Relaxed structures: Fm-3m PaAs(100) on P-4m2 Ga2AsP(001) [zincblende (100)]

2 cells of PaAs(100) on 2 of Ga2AsP(001), with [010] along [110]; the film is strained by −4.1% and −4.1% in the plane and +1.2% along its normal. The learned potential PET-MAD placed the film on the substrate, for up to three pairs of terminations. DFT then relaxed up to 6 Å on each side of the interface, with the rest of the substrate held and the rest of the film rigid, and the same atoms of each slab alone.

The interface (16 As, 16 Ga, 8 P and 8 Pa atoms), relaxed in r2SCAN+rVV10:
48
Lattice="3.9122 3.9122 0 -3.9122 3.9122 0 0 0 44.8" pbc="T T F"
Ga -1.956 3.915 6.667
As 0.32 3.918 6.78
As 3.59 3.916 6.786
Ga -0.001 1.961 8.309
Ga 0.001 5.872 8.312
P -1.954 1.963 9.685
P -1.957 5.862 9.686
Ga -1.956 3.912 11.016
Ga 1.956 3.912 11.016
As 0 0 12.455
As 0 3.912 12.455
Ga 0 1.956 13.894
Ga 0 5.868 13.894
P -1.956 1.956 15.236
P 1.956 1.956 15.236
Ga -1.956 3.912 16.578
Ga 1.956 3.912 16.578
As 0 0 18.017
As 0 3.912 18.017
Ga 0 1.956 19.456
Ga 0 5.868 19.456
P -1.956 1.956 20.797
P 1.956 1.956 20.797
Ga -1.953 3.912 22.142
Ga 1.959 3.913 22.127
As 0.015 3.913 23.569
As 3.906 3.913 23.569
Ga 0.012 1.956 25.015
Ga 0.011 5.87 25.015
P -1.944 2.159 26.374
P -1.944 5.67 26.375
Ga 1.963 3.915 27.077
As -3.905 3.917 29.004
As -0.01 3.916 29.003
Pa -1.959 1.991 29.294
Pa -1.959 5.842 29.294
Pa -0.001 0.007 31.985
Pa 0.007 3.919 31.985
As -1.952 1.967 32.201
As 1.96 1.959 32.201
As 0.002 0.009 34.885
As 0.002 3.922 34.885
Pa -1.951 1.964 35.082
Pa 1.961 1.964 35.082
Pa -0.003 3.908 37.66
Pa -0.003 7.82 37.66
As -1.963 5.859 38.148
As 1.949 5.859 38.148

The strained slab of Fm-3m PaAs(100) alone (8 As and 8 Pa atoms), relaxed in r2SCAN+rVV10:
16
Lattice="3.9122 3.9122 0 -3.9122 3.9122 0 0 0 22.4" pbc="T T F"
As 0.006 0.01 6.547
As 0.005 3.922 6.547
Pa -1.951 1.965 7.071
Pa 1.961 1.965 7.071
Pa 0.009 0.016 9.622
Pa 0.009 3.928 9.622
As -1.946 1.972 9.897
As 1.966 1.972 9.897
As 0.008 0.023 12.553
As 0.008 3.935 12.553
Pa -1.945 1.978 12.75
Pa 1.967 1.978 12.75
Pa 0.002 0.009 15.328
Pa 0.002 3.921 15.328
As -1.957 1.961 15.816
As 1.955 1.961 15.816

The interface (16 As, 16 Ga, 8 P and 8 Pa atoms), relaxed in r2SCAN+rVV10:
48
Lattice="3.9122 3.9122 0 -3.9122 3.9122 0 0 0 44.8" pbc="T T F"
Ga -0.003 5.868 6.636
P -1.734 1.958 6.75
P 1.727 1.96 6.752
Ga -1.958 3.914 8.178
Ga 1.952 3.914 8.181
As -0.003 0.003 9.641
As -0.002 3.91 9.643
Ga 0 1.956 11.066
Ga 0 5.868 11.066
P -1.956 1.956 12.407
P 1.956 1.956 12.407
Ga -1.956 3.912 13.749
Ga 1.956 3.912 13.749
As 0 0 15.188
As 0 3.912 15.188
Ga 0 1.956 16.627
Ga 0 5.868 16.627
P -1.956 1.956 17.968
P 1.956 1.956 17.968
Ga -1.956 3.912 19.31
Ga 1.956 3.912 19.31
As 0 0 20.749
As 0 3.912 20.749
Ga 0.002 1.956 22.172
Ga 0.002 5.868 22.191
P -1.938 1.954 23.52
P 1.942 1.954 23.52
Ga -1.952 3.91 24.869
Ga 1.961 3.91 24.869
As 0.004 4.201 26.332
As 0.004 7.536 26.334
Ga 0.008 1.957 27.084
As -1.942 5.87 29.034
As 1.949 5.87 29.034
Pa 0.003 3.939 29.33
Pa 0.003 7.801 29.331
Pa -1.953 1.961 32.02
Pa 1.954 1.962 32.02
As 0.002 0.002 32.235
As 0.001 3.921 32.234
As -1.958 1.964 34.92
As 1.954 1.964 34.92
Pa 0.001 0.006 35.117
Pa 0.001 3.919 35.117
Pa 1.949 1.95 37.695
Pa 1.949 5.862 37.695
As -0.011 3.901 38.183
As 3.902 3.901 38.183
